Relaxed structures from a DFT study of gaseous FeCpCl(CO)2; name: dicarbonylchloro(cyclopentadienyl)iron

They can include metastable forms and fragments. An ion may have rearranged or come apart. Learned potentials proposed many of the starting structures.

The neutral form of FeCpCl(CO)2 (7 C, 1 Cl, 1 Fe, 5 H and 2 O atoms, singlet), relaxed in ωB97X-D3(BJ):
16
pbc="F F F"
Fe -0.062 -0.48 -0.424
C -0.214 1.549 0.034
C 1.071 1.072 0.388
C 0.907 0.03 1.365
C -0.483 -0.106 1.612
C -1.188 0.808 0.789
H -0.426 2.331 -0.695
H 2.017 1.424 -0.023
H 1.702 -0.549 1.833
H -0.939 -0.867 2.244
H -2.269 0.926 0.742
Cl -0.894 -2.57 -0.161
C -1.081 -0.349 -1.906
O -1.755 -0.258 -2.817
C 1.352 -1.238 -1.249
O 2.26 -1.722 -1.732

The cation of FeCpCl(CO)2 (7 C, 1 Cl, 1 Fe, 5 H and 2 O atoms, charge +1, doublet), relaxed in ωB97X-D3(BJ):
16
pbc="F F F"
Fe 0.209 0.344 0.517
C 1.087 -1.122 -0.732
C -0.19 -1.559 -0.279
C -1.168 -0.611 -0.715
C -0.483 0.396 -1.466
C 0.906 0.085 -1.464
H 2.044 -1.596 -0.51
H -0.384 -2.452 0.317
H -2.243 -0.665 -0.539
H -0.941 1.265 -1.94
H 1.7 0.691 -1.9
Cl 2.058 1.094 1.296
C -0.64 2.004 0.854
O -1.094 3.011 1.053
C -0.305 -0.264 2.236
O -0.555 -0.623 3.27

The anion of FeCpCl(CO)2 (7 C, 1 Cl, 1 Fe, 5 H and 2 O atoms, charge -1, doublet), relaxed in ωB97X-D3(BJ):
16
pbc="F F F"
Fe -0.034 -0.457 -0.519
C -1.135 0.951 0.702
C -0.043 1.653 0.071
C 1.158 1.068 0.513
C 0.818 -0.004 1.418
C -0.589 -0.017 1.58
H -2.196 1.155 0.559
H -0.137 2.466 -0.649
H 2.164 1.345 0.198
H 1.525 -0.661 1.925
H -1.156 -0.761 2.134
Cl -1.372 -2.713 -0.015
C -0.92 -0.33 -2.047
O -1.492 -0.189 -3.038
C 1.264 -1.448 -1.204
O 2.145 -2.059 -1.628
